Relaxed point defects in CoMoN2 (P63/mmc)

Each is one defect in a periodic cell, named by the atoms that it adds and removes. Nearby atoms may have rearranged, and its site needn't be the most stable one. Unless it was free, the lattice is the bulk crystal's, which may come from another functional.

One N vacancy (Co32Mo32N63, net moment 0.9 μB), relaxed in r2SCAN:
127
Lattice="5.7573 9.929 0 0 19.8581 0 -11.5145 -9.929 10.6791" pbc="T T T"
Co 0.001 0.013 0.008
Co 1.37 2.512 0.015
N -1.417 -0.807 1.366
N -1.422 4.121 1.363
N 1.447 4.131 1.365
N -0.007 6.623 1.368
N 2.872 6.628 1.368
N -1.434 9.114 1.367
N 1.454 9.112 1.368
N -0.008 11.593 1.37
N 2.895 11.598 1.361
N -1.425 14.076 1.369
N 1.451 14.075 1.368
N -0.007 16.556 1.369
N 2.87 16.557 1.369
N 1.43 19.058 1.374
N 2.846 21.532 1.37
Mo -1.435 2.49 2.646
Mo -0.001 19.85 2.648
Mo -2.862 0.015 2.657
Mo 0.003 4.958 2.657
Mo -1.44 7.454 2.658
Mo 1.441 7.454 2.658
Mo 0.003 9.938 2.659
Mo -1.438 12.42 2.661
Mo 1.443 12.419 2.657
Mo 0.005 14.901 2.66
Mo 2.883 14.899 2.657
Mo -1.439 17.382 2.658
Mo 1.439 17.383 2.66
Mo 2.869 19.874 2.66
Mo 1.45 22.362 2.652
Mo 2.885 24.832 2.658
N -2.884 6.627 3.949
N -0.008 6.624 3.947
N -1.431 9.113 3.947
N 1.455 9.113 3.947
N 1.453 14.073 3.949
N -2.887 16.558 3.95
N -0.003 21.519 3.908
N -2.873 1.669 3.951
N -1.426 4.133 3.954
N -2.892 11.593 3.961
N -0.004 11.592 3.951
N -1.427 14.074 3.952
N -0.007 16.557 3.951
N -1.421 19.044 3.955
N 1.447 19.044 3.96
N 1.451 23.996 3.955
Co -4.342 -2.482 5.329
Co -5.726 0.001 5.335
Co -4.338 2.48 5.335
Co -1.455 2.472 5.32
Co -5.73 4.961 5.332
Co -2.851 4.957 5.328
Co -4.343 7.448 5.329
Co -1.463 7.446 5.327
Co -5.723 9.937 5.322
Co -2.846 9.928 5.328
Co -4.348 12.397 5.323
Co -1.464 12.408 5.333
Co -5.731 14.881 5.33
Co -2.852 14.885 5.329
Co -1.461 17.378 5.33
Co -2.843 19.857 5.33
N -7.185 -4.148 6.707
N -5.763 -1.661 6.712
N -7.183 0.817 6.718
N -4.309 0.819 6.72
N -5.762 3.296 6.719
N -2.888 3.296 6.712
N -7.185 5.779 6.711
N -4.308 5.779 6.709
N -5.765 8.264 6.709
N -2.885 8.266 6.709
N -7.186 10.747 6.711
N -4.307 10.748 6.712
N -5.764 13.225 6.709
N -2.883 13.226 6.714
N -4.307 15.71 6.708
N -2.886 18.195 6.71
Mo -7.197 -2.491 8
Mo -5.752 -0.01 8.015
Mo -7.195 2.473 8.009
Mo -4.315 2.472 8.016
Mo -5.753 4.953 8.006
Mo -2.875 4.956 7.999
Mo -7.197 7.437 8.001
Mo -4.318 7.438 7.999
Mo -5.755 9.92 8.001
Mo -2.874 9.921 8.004
Mo -7.197 12.402 8.001
Mo -4.318 12.401 8.002
Mo -5.753 14.884 7.999
Mo -2.875 14.884 8.002
Mo -4.318 17.367 8
Mo -2.878 19.851 8.004
N -8.644 -1.666 9.291
N -7.182 0.822 9.312
N -8.644 3.297 9.294
N -5.768 3.291 9.316
N -7.187 5.781 9.293
N -4.305 5.781 9.29
N -8.646 8.264 9.293
N -5.766 8.264 9.29
N -7.187 10.748 9.294
N -4.309 10.746 9.293
N -8.643 13.232 9.293
N -5.764 13.229 9.291
N -7.184 15.711 9.29
N -4.306 15.711 9.289
N -5.767 18.192 9.293
N -4.313 20.681 9.319
Co -11.481 -4.96 10.671
Co -10.099 -2.484 10.67
Co -7.215 -2.483 10.671
Co -11.495 0.001 10.67
Co -8.624 -0.008 10.672
Co -10.099 2.488 10.669
Co -7.216 2.459 10.659
Co -11.487 4.963 10.669
Co -8.609 4.973 10.672
Co -10.101 7.445 10.67
Co -7.22 7.449 10.669
Co -8.621 9.938 10.668
Co -7.228 12.415 10.671
Co -8.602 14.891 10.668
